Relaxed surfaces of La4C5 (Pbam)

Miller indices refer to the conventional cell with roughly a = 7.0 Å, b = 12.7 Å, c = 3.9 Å. A slab's termination, or an adsorbate's site, needn't be the most stable one. Unless it was free, the lattice is the bulk crystal's, which may come from another functional.

A (110) slab (20 C and 16 La atoms), relaxed in RPBE:
36
Lattice="4.0118 0 0 0 14.6581 0 0 0 27.2849" pbc="T T F"
C 2.006 12.935 8.102
C 2.006 14.21 8.136
La 0 5.398 8.775
La 2.006 10.294 8.82
La 2.006 2.065 9.218
C 2.006 7.725 9.325
C 2.006 6.534 9.929
La 0 13.357 9.919
C 0 3.497 10.351
C 0 10.796 10.445
C 2.006 0.373 11.087
La 0 8.14 11.168
La 2.006 4.717 11.796
C 2.006 13.996 11.926
La 2.006 11.206 12.341
La 0 1.573 12.391
C 2.006 8.663 12.93
C 2.006 7.382 13.257
C 2.006 3.034 14.028
C 2.006 1.753 14.355
La 0 8.843 14.894
La 2.006 13.869 14.944
C 2.006 11.078 15.358
La 2.006 5.699 15.489
La 0 2.276 16.117
C 2.006 10.043 16.198
C 0 14.278 16.84
C 0 6.919 16.934
C 2.006 3.882 17.356
La 0 11.717 17.366
C 2.006 2.691 17.96
La 2.006 8.351 18.067
La 2.006 0.122 18.465
La 0 5.018 18.51
C 2.006 10.864 19.148
C 2.006 12.139 19.183

A (110) slab with N added as an adsorbate (40 C, 32 La and 1 N atoms), relaxed in RPBE with the first 48 atoms held:
73
Lattice="8.0237 0 0 0 14.6581 0 0 0 27.2849" pbc="T T F"
C 2.006 12.935 6.852
C 6.018 12.935 6.852
C 2.006 14.21 6.886
C 6.018 14.21 6.886
La 0 5.398 7.525
La 4.012 5.398 7.525
La 2.006 10.294 7.57
La 6.018 10.294 7.57
La 2.006 2.065 7.968
La 6.018 2.065 7.968
C 2.006 7.725 8.075
C 6.018 7.725 8.075
C 2.006 6.534 8.679
C 6.018 6.534 8.679
La 0 13.357 8.669
La 4.012 13.357 8.669
C 0 3.497 9.101
C 4.012 3.497 9.101
C 0 10.796 9.195
C 4.012 10.796 9.195
C 2.006 0.373 9.837
C 6.018 0.373 9.837
La 0 8.14 9.918
La 4.012 8.14 9.918
La 2.006 4.717 10.546
La 6.018 4.717 10.546
C 2.006 13.996 10.676
C 6.018 13.996 10.676
La 0 1.573 11.141
La 4.012 1.573 11.141
La 2.006 11.206 11.091
La 6.018 11.206 11.091
C 2.006 8.663 11.68
C 6.018 8.663 11.68
C 2.006 7.382 12.007
C 6.018 7.382 12.007
C 2.006 3.034 12.778
C 6.018 3.034 12.778
C 2.006 1.753 13.105
C 6.018 1.753 13.105
La 0 8.843 13.644
La 4.012 8.843 13.644
La 2.006 13.869 13.694
La 6.018 13.869 13.694
C 2.006 11.078 14.108
C 6.018 11.078 14.108
La 2.006 5.699 14.239
La 6.018 5.699 14.239
La 0.009 2.246 14.857
La 4.002 2.247 14.857
C 6.018 10.04 14.949
C 2.006 10.063 14.939
C 4.067 6.951 15.567
C 7.969 6.95 15.566
C 4.02 14.274 15.598
C 8.015 14.274 15.598
C 2.005 3.819 16.035
La 4.028 11.71 16.129
La 8.008 11.711 16.129
C 6.017 3.85 16.163
C 2.005 2.659 16.687
C 6.017 2.707 16.781
La 6.018 8.347 16.752
La 2.006 8.253 16.959
La 2.006 0.104 17.22
La 6.017 0.068 17.221
La 0.183 5.094 17.437
La 3.828 5.095 17.438
C 6.017 10.836 17.927
C 2.005 10.868 17.928
C 2.006 12.141 17.942
C 6.018 12.113 17.948
N 2.005 6.21 18.104
